Relaxed structures: amorphous Si41Hf40Zr19 oxynitride with 46% N

A learned potential made each cell by melting and quenching, and DFT then relaxed it at 0 K.

A cell of the glass, with its volume free (Hf15N28O32Si15Zr7), relaxed in r2SCAN+rVV10:
97
Lattice="10.5767 0 0 0 10.5767 0 0 0 10.5767" pbc="T T T"
N 8.525 5.417 0.024
Zr 4.426 2.793 0.192
N 5.364 0.958 0.271
O 0.23 8.398 0.355
Zr 3.773 9.246 0.366
N 8.016 8.596 0.478
N 6.123 6.463 0.645
Si 1.193 7.165 0.867
O 3.88 4.98 0.956
O 9.693 10.574 1.107
Hf 10.506 4.746 1.16
Si 7.256 5.286 1.224
Hf 6.944 10.504 1.314
N 0.014 2.538 1.512
O 6.504 3.849 1.532
O 5.422 9.031 1.485
N 3.135 2.548 1.73
N 2.451 7.933 1.66
O 8.114 1.663 2.012
O 0 6.643 1.967
Hf 9.397 8.37 2.041
Si 1.54 2.776 2.287
O 3.055 10.22 2.302
Hf 6.247 7.627 2.606
N 1.458 4.426 2.665
N 7.76 6.055 2.692
Hf 10.128 0.995 2.861
Hf 3.479 4.687 2.921
Si 2.029 9.061 2.908
O 7.654 9.252 2.96
N 0.336 9.549 3.146
N 5.886 0.722 3.153
Hf 6.653 2.658 3.242
O 4.63 6.446 3.167
Hf 3.909 1.213 3.25
O 1.458 1.609 3.463
O 4.74 3.235 3.675
O 9.285 7.512 4.031
Si 8.543 6.017 4.225
O 7.87 3.824 4.449
O 5.648 8.431 4.491
N 2.457 8.651 4.524
O 9.88 5.15 4.602
O 9.739 1.841 4.796
Hf 3.964 7.336 4.86
N 2.826 5.463 4.985
Hf 6.721 10.218 4.958
O 3.814 0.625 5.115
Zr 10.304 8.918 5.081
O 7.142 1.678 5.229
Si 8.438 2.639 5.43
O 8.653 9.909 5.406
O 7.575 6.34 5.513
Zr 0.836 5.23 5.775
O 5.098 5.789 6.098
O 0.818 10.352 6.123
O 0.349 7.31 6.228
Hf 2.837 9.983 6.195
Si 3.676 4.967 6.377
O 3.779 3.373 6.526
Zr 0.273 1.621 6.807
O 1.128 3.414 6.762
Si 6.59 6.125 6.79
O 9.041 2.824 6.941
N 6.011 10.151 6.942
N 3.83 8.255 7.079
N 2.571 1.018 7.559
N 7.047 4.754 7.648
N 2.853 5.603 7.723
Si 5.419 8.764 7.708
Si 3.597 2.377 7.803
N 10.536 5.472 7.817
Si 0.049 7.179 7.875
N 6.407 7.39 7.889
Si 3.031 7.227 8.287
N 5.197 2.374 8.361
O 1.482 7.841 8.432
N 9.291 7.929 8.537
Zr 8.866 4.408 8.624
Si 6.259 3.666 8.674
Hf 6.256 0.652 8.879
N 0.13 0.989 8.932
Hf 1.483 4.504 8.943
Si 1.857 1.098 9.164
O 5.205 9.421 9.242
N 2.674 2.726 9.328
N 7.576 2.9 9.475
O 5.158 4.614 9.542
Hf 7.613 7.239 9.693
Zr 9.693 9.619 9.707
N 8.02 0.273 9.783
O 10.374 3.543 9.787
N 3.797 7.238 9.803
O 2.417 10.513 10.12
Hf 9.154 1.892 10.517
N 1.267 5.728 10.523
Si 4.675 5.961 10.494

A cell of the glass, with its volume free (Hf15N28O34Si16Zr7), relaxed in r2SCAN+rVV10:
100
Lattice="10.679 0 0 0 10.679 0 0 0 10.679" pbc="T T T"
Hf 8.111 5.852 0.036
Si 5.808 10.172 0.128
N 4.171 0.428 0.234
O 1.787 4.805 0.183
N 9.964 1.426 0.298
O 6.257 6.612 0.611
N 1.436 10.057 0.716
Si 3.682 2.082 0.846
N 6.711 2.345 1.11
N 3.762 8.43 1.066
N 2.045 2.256 1.228
Si 3.093 9.97 1.194
Hf 8.188 0.722 1.294
O 1.426 7.005 1.374
N 6.572 9.954 1.6
Hf 0.108 8.654 1.672
N 7.98 5.254 1.838
O 3.966 5.724 1.958
N 0.168 3.69 2.086
Zr 0.264 1.47 2.304
N 4.276 2.798 2.267
Hf 2.303 4.243 2.389
N 9.665 10.303 2.426
Si 5.968 2.56 2.63
Hf 6.034 5.727 2.652
O 3.616 10.567 2.658
O 8.882 1.977 2.839
Hf 2.965 7.456 2.816
Hf 9.01 4.016 3.004
N 1.39 8.751 3.255
O 9.247 7.963 3.361
Zr 5.749 9.791 3.429
O 5.829 1.193 3.566
N 6.563 3.822 3.66
O 1.979 5.858 3.737
Si 9.062 9.593 3.834
Zr 3.413 1.562 3.886
O 1.4 0.708 4.026
N 6.815 6.996 4.026
O 4.435 8.226 3.992
O 2.355 3.324 4.165
O 7.555 9.86 4.272
O 9.192 5.417 4.379
Si 8.48 6.868 4.376
Si 1.046 9.797 4.517
N 4.617 5.382 4.792
O 10.151 9.848 5.008
O 4.576 2.688 5.108
Si 5.555 4.037 5.103
O 4.389 0.026 5.353
Hf 2.605 5.224 5.518
Hf 5.363 7.246 5.653
O 0.635 4.154 5.949
O 8.806 7.434 5.899
N 1.9 9.378 5.895
Zr 5.739 1.557 6.415
Si 3.184 10.286 6.419
O 3.412 6.946 6.456
O 10.18 1.684 6.624
O 7.564 0.671 6.657
N 6.097 3.677 6.731
O 6.088 8.933 6.677
O 2.824 1.205 6.765
O 0.954 6.397 6.883
N 6.632 6.27 6.993
Zr 1.269 2.522 7.112
O 3.018 3.915 7.148
Si 0.13 5.048 7.241
Si 8.229 6.692 7.226
Si 8.907 1.16 7.413
Hf 2.013 8.046 7.503
N 9.145 5.22 7.56
Si 6.012 4.997 7.893
N 3.344 9.614 8.009
Hf 7.099 9.544 8.199
N 5.304 1.32 8.308
O 8.383 2.433 8.382
O 9.162 10.587 8.393
N 0.741 4.088 8.525
N 8.339 7.789 8.567
Si 8.605 4.034 8.67
O 0.399 8.709 8.658
N 4.694 5.632 8.842
Hf 3.448 0.726 8.879
Zr 3.057 4.57 9.028
N 1.491 1.601 9.115
N 7.04 4.47 9.232
O 2.312 6.764 9.444
Si 9.765 8.087 9.437
N 5.714 8.955 9.636
Zr 0.235 0.054 9.779
Hf 6.309 2.463 9.792
O 7.028 0.461 10.034
O 4.174 2.968 10.157
O 9.302 4.135 10.159
Hf 4.703 7.319 10.297
N 10.201 6.72 10.369
Hf 0.45 3.135 10.493
Si 1.177 6.351 10.605
O 9.503 9.222 10.625

A cell of the glass, with its volume free (Hf15N28O32Si15Zr7), relaxed in r2SCAN+rVV10:
97
Lattice="10.5609 0 0 0 10.5609 0 0 0 10.5609" pbc="T T T"
O 3.516 0.351 0.197
N 8.622 9.127 0.247
O 5.48 8.546 0.534
Zr 9.682 0.586 0.732
N 5.375 5.56 0.712
O 1.008 10.08 0.718
Hf 0.712 5.598 0.842
N 5.98 0.743 0.903
N 9.14 5.563 1.031
Zr 3.557 4.187 1.158
N 2.814 6.2 1.247
O 0.418 7.576 1.207
N 7.168 3.401 1.262
N 0.227 2.066 1.805
Hf 4.493 9.731 1.833
Zr 8.848 7.533 1.864
Si 1.044 8.948 1.87
Si 6.872 1.86 1.953
Si 8.198 4.528 2.027
N 8.392 1.194 2.369
Si 5.568 5.667 2.399
N 2.643 8.785 2.471
O 2.699 3.034 2.622
O 0.927 4.871 2.65
Si 3.1 7.091 2.683
O 7.178 5.747 2.77
O 10.338 9.384 2.781
Si 1.45 1.984 2.956
Si 9.541 2.335 3.034
O 4.787 4.323 2.974
N 4.779 7.033 3.016
O 2.62 0.848 3.331
O 6.005 1.846 3.411
N 8.836 3.833 3.441
N 7.734 8.447 3.462
N 9.888 6.8 3.615
N 5.117 9.805 3.693
Si 0.719 5.86 3.926
Hf 4.14 2.65 4.163
N 2.203 6.724 4.161
N 0.219 1.988 4.305
Hf 6.033 7.958 4.371
Hf 9.447 8.683 4.6
Hf 3.019 10.044 4.739
Hf 6.791 0.362 4.81
Zr 8.709 5.455 5.011
N 8.812 0.046 5.055
O 2.54 2.978 5.33
N 0.287 5.107 5.346
O 0.938 10.08 5.269
Si 10.307 0.688 5.425
N 4.373 0.731 5.733
O 5.185 3.438 5.651
N 6.654 6.328 5.703
Si 2.832 6.928 5.737
O 3.77 8.317 5.701
Hf 0.761 3.345 6.059
O 8.951 7.442 6.091
O 6.37 9.184 6.064
O 3.778 5.739 6.204
O 6.904 1.509 6.468
N 8.844 4.235 6.737
Hf 5.528 5.106 6.779
N 10.182 1.536 6.932
O 1.786 7.144 7.005
Hf 4.86 2.136 7.219
Hf 4.728 9.736 7.298
Zr 7.302 7.56 7.433
O 2.838 10.033 7.615
Hf 8.2 2.523 7.692
O 6.259 3.403 8.034
O 0.895 4.116 8.016
O 3.265 3.027 8.071
O 7.952 9.431 8.284
Hf 9.599 5.261 8.403
Si 10.285 0.745 8.466
N 5.966 6 8.605
Si 2.009 6.846 8.581
O 5.593 8.498 8.628
N 0.045 9.593 8.706
N 5.317 0.667 8.752
O 3.067 5.558 8.823
N 8.811 7.101 8.774
Si 2.294 4.022 8.855
O 1.111 1.312 9.183
Si 9.219 8.716 9.177
O 8.435 3.97 9.292
O 0.693 6.324 9.343
N 8.911 1.247 9.409
O 2.818 8.012 9.388
Hf 2.008 10.122 9.41
Hf 4.698 6.976 9.919
Zr 6.767 9.838 9.94
Zr 6.431 4.226 9.994
Si 4.796 1.336 10.294
N 4.683 3.012 10.411
O 1.855 3.973 10.438

A cell of the glass, with its volume free (Hf15N28O34Si16Zr7), relaxed in r2SCAN+rVV10:
100
Lattice="10.7293 0 0 0 10.7293 0 0 0 10.7293" pbc="T T T"
O 7.151 8.673 0.027
Hf 0.117 4.085 0.13
N 9.25 7.544 0.065
O 7.058 2.862 0.263
O 7.92 0.303 0.44
Hf 0.663 0.988 0.36
O 8.833 4.652 0.436
O 4.146 3.865 0.837
N 1.305 7.604 0.841
Si 3.898 0.28 1.023
N 10.115 2.448 1.134
Si 2.609 3.552 1.12
Hf 5.383 5.345 1.13
N 4.79 9.544 1.117
N 2.233 10.72 1.187
N 1.532 4.894 1.309
N 10.237 10.251 1.3
O 6.264 7.098 1.685
Hf 8.165 7.568 1.821
Si 2.03 6.423 1.905
N 3.768 6.473 1.921
Si 8.658 10.709 1.918
Zr 8.498 3.095 2.044
O 4.398 1.346 2.158
Hf 1.227 9.279 2.208
O 2.282 2.768 2.499
O 6.605 4.672 2.713
Zr 4.711 8.079 2.769
N 8.255 9.292 2.796
N 8.343 1.24 3.039
O 8.523 6.286 3.361
N 1.191 6.94 3.377
O 2.948 8.724 3.467
Si 4.558 1.413 3.733
O 9.388 3.92 3.828
O 6.006 2.075 4.042
Si 7.071 5.661 4.008
Si 2.06 2.996 4.112
O 4.782 10.526 4.105
N 0.617 9.935 4.167
Si 7.361 1.287 4.425
N 5.957 6.929 4.38
O 0.773 2.095 4.509
Hf 10.669 5.816 4.472
Zr 9.259 9.623 4.647
N 1.842 4.555 4.747
N 3.429 2.131 4.787
N 10.147 7.803 5.099
Hf 1.605 8.325 5.089
O 7.311 10.62 5.21
Si 8.69 3.664 5.293
N 7.495 4.856 5.496
O 7.948 2.264 5.597
Hf 1.094 0.602 5.71
Si 4.445 10.25 5.663
Si 6.279 7.622 5.871
O 2.867 9.997 5.889
O 7.791 8.318 5.984
N 9.835 0.421 6.274
N 5.303 8.959 6.327
O 9.887 3.516 6.393
O 4.549 4.429 6.533
Hf 2.538 5.353 6.456
O 5.033 0.751 6.573
N 0.495 6.056 6.604
O 3.047 7.314 6.627
Hf 3.943 2.447 6.853
O 0.766 9.243 6.971
Zr 9.702 7.824 7.111
O 6.039 6.756 7.313
Hf 7.033 10.082 7.267
N 2.103 1.64 7.518
Zr 6.448 4.622 7.46
Hf 9.481 1.726 7.756
Hf 10.07 4.925 7.884
N 8.613 6.252 7.953
O 2.51 4.118 8.089
Zr 4.094 8.466 8.057
O 5.524 2.749 8.266
N 8.338 8.93 8.341
O 7.765 0.902 8.377
N 8.23 3.605 8.52
Si 1.016 9.707 8.528
Si 1.781 2.787 8.724
O 0.117 3.143 8.817
O 2.586 9.495 8.853
N 5.666 10.028 8.966
N 10.71 0.226 9.187
Zr 7.308 7.178 9.212
O 0.215 8.362 9.161
O 0.251 5.782 9.628
Hf 6.158 1.447 9.667
O 5.013 7.679 9.719
N 6.485 5.299 9.884
Si 7.693 4.105 10.051
Hf 9.067 9.636 10.106
O 4.398 1.119 10.437
Si 0.155 7.249 10.413
Si 5.581 9.116 10.435
N 1.883 2.748 10.468

A cell of the glass, with its volume free (Hf15N28O32Si15Zr7), relaxed in r2SCAN+rVV10:
97
Lattice="10.643 0 0 0 10.643 0 0 0 10.643" pbc="T T T"
Si 5.303 3.938 0.038
N 5.481 10.146 0.354
N 2.052 5.7 0.516
O 5.569 2.448 0.705
Si 9.249 3.947 0.818
N 0.281 8.798 0.865
N 8.729 5.598 1.074
O 3.512 0.931 1.275
Si 5.194 0.913 1.26
O 0.009 3.26 1.372
O 8.067 3.039 1.537
O 5.371 4.715 1.506
Zr 1.544 2.124 1.716
Hf 5.624 8.367 1.74
N 7.61 9.248 1.759
Zr 3.208 5.377 2.142
O 3.955 7.293 2.213
Si 0.108 8.879 2.593
N 6.064 1.087 2.734
Hf 6.465 3.286 2.725
O 2.587 3.493 2.724
Hf 8.351 6.543 2.82
N 9.944 10.349 2.891
O 4.505 9.637 2.952
O 6.452 7.112 3.109
Hf 7.885 0.025 3.151
O 1.616 9.113 3.221
N 10.032 7.548 3.441
O 2.082 6.316 3.495
O 1.128 1.61 3.65
N 7.648 4.812 3.785
Hf 3.186 8.206 3.945
O 4.972 4.067 4.049
O 0.031 4.482 4.006
Si 10.442 0.743 4.086
O 9.116 1.759 4.076
Si 5.121 10.637 4.122
O 4.345 1.287 4.638
O 6.663 10.149 4.736
Hf 6.011 5.778 4.821
Hf 0.52 6.401 4.789
Zr 1.597 3.3 5.003
Hf 9.063 3.822 4.989
O 4.26 6.712 4.959
O 6.925 2.483 5.152
O 4.381 9.47 5.281
N 0.04 0.122 5.645
Hf 4.781 2.887 5.736
N 7.137 7.306 5.77
O 1.811 5.119 5.946
N 1.896 7.774 5.888
N 9.555 5.617 6.099
N 10.582 2.88 6.181
Hf 5.963 8.885 6.378
N 2.931 2.742 6.476
Si 8.454 6.771 6.622
Si 10.096 1.317 6.694
Si 7.338 2.038 6.668
N 5.532 4.766 6.67
Zr 3.222 6.352 6.721
Zr 1.071 9.429 6.849
N 8.49 0.936 7.129
O 9.355 8.075 7.141
O 5.785 1.655 7.272
O 2.36 0.04 7.361
O 4.669 7.713 7.423
N 7.916 3.431 7.461
Si 6.718 4.606 7.875
O 7.74 6.022 8.008
O 0.079 1.407 8.243
Hf 2.248 1.909 8.199
Zr 10.369 4.58 8.157
N 6.022 9.754 8.293
Si 5.542 0.718 8.694
Si 9.878 7.928 8.703
N 1.532 3.866 8.831
O 3.047 6.241 8.835
N 0.362 9.175 8.913
N 10.625 6.461 9.026
Hf 8.805 1.874 9.106
N 3.953 1.058 9.24
Hf 4.729 8.429 9.306
O 6.951 1.144 9.541
N 6.332 4.592 9.544
O 8.507 8.105 9.593
Si 2.513 4.898 9.712
N 9.29 3.748 9.765
Hf 7.619 6.223 10.115
O 3.757 3.929 10.214
N 3.016 9.036 10.231
O 9.304 0.192 10.331
Si 3.056 0.107 10.449
Zr 1.486 7.545 10.373
Hf 7.46 9.725 10.381
Si 0.206 10.133 10.375
N 6.1 7.531 10.522
N 1.423 0.716 10.55

A cell of the glass, with its volume free (Hf15N28O34Si15Zr8), relaxed in r2SCAN+rVV10:
100
Lattice="10.8853 0 0 0 10.8853 0 0 0 10.8853" pbc="T T T"
Si 2.953 0.198 0.065
N 0.354 8.65 0.112
N 10.446 0.557 0.193
Si 2.803 3.097 0.369
N 4.479 3.598 0.363
O 7.073 5.108 0.579
Hf 5.72 1.884 0.677
Zr 8.692 3.548 0.719
N 7.966 1.583 0.845
N 2.428 1.558 1.045
O 2.898 9.794 1.034
O 9.39 5.729 1.218
N 2.215 6.943 1.254
O 2.338 4.3 1.433
Zr 9.334 8.255 1.459
Hf 3.979 5.748 1.583
Zr 0.583 5.425 1.66
Zr 0.457 1.402 1.826
N 10.495 3.32 1.789
Si 7.851 5.751 1.941
Hf 1.791 8.735 2.324
N 7.707 7.311 2.435
O 4.617 7.424 2.37
O 8.964 9.92 2.386
Hf 7.846 0.63 2.592
N 6 10.525 2.602
O 6.088 2.379 2.673
N 0.013 7.459 2.75
O 5.177 4.87 2.93
Hf 6.111 8.437 2.902
N 7.889 4.367 2.988
O 1.159 10.673 3.099
Si 6.283 3.823 3.434
O 9.118 1.673 3.731
N 0.697 5.021 3.819
Hf 9.844 3.7 3.878
O 2.804 8.342 3.951
Si 0.015 6.571 4.202
O 0.821 2.331 4.331
Si 5.703 10.638 4.295
O 3.263 2.533 4.457
Zr 2.11 0.783 4.652
O 4.267 0.338 4.796
O 9.435 6.018 4.78
N 6.018 9.076 4.873
O 6.741 0.887 4.977
O 6.018 3.588 5.066
Hf 2.056 3.952 5.24
Si 2.651 7.36 5.236
N 3.195 5.751 5.357
N 0.936 7.328 5.423
Zr 8.655 1.398 5.803
Hf 4.837 2.107 5.792
N 9.509 3.233 5.79
O 6.269 6.544 6.017
O 9.767 10.671 6.226
Hf 8.232 6.463 6.334
O 3.374 8.212 6.465
N 2.195 0.458 6.698
O 3.677 3.509 6.661
Zr 4.708 5.319 6.767
N 9.489 7.975 6.807
Zr 5.607 8.547 6.837
Si 0.194 7.386 6.919
O 1.101 3.605 7.189
Si 9.964 9.524 7.326
O 0.672 8.9 7.562
N 5.465 1.502 7.738
N 8.147 2.127 7.742
Hf 9.763 3.639 7.717
O 8.59 5.238 7.749
O 0.401 6.028 7.715
O 6.101 4.164 7.903
O 7.327 8.708 7.943
Hf 2.672 9.615 7.88
N 4.668 9.839 8.125
Hf 1.57 1.736 8.244
O 5.201 7.032 8.211
O 10.551 1.637 8.318
Si 6.624 2.631 8.258
Hf 1.762 4.901 8.789
N 3.732 5.236 8.772
Si 5.365 0.244 8.911
N 9.581 10.026 8.95
Si 4.007 6.847 9.314
Si 7.955 9.342 9.297
N 2.638 7.816 9.357
O 7.04 10.775 9.442
N 1.799 10.77 9.558
Hf 8.881 1.271 9.667
N 2.02 3.125 9.74
O 9.487 3.308 9.835
N 6.712 2.773 9.955
Hf 5.662 4.617 9.955
Si 0.193 10.161 10.176
O 0.84 5.907 10.333
N 4.541 0.609 10.382
Si 1.543 7.433 10.622
O 4.808 6.469 10.727
O 8.084 8.536 10.658
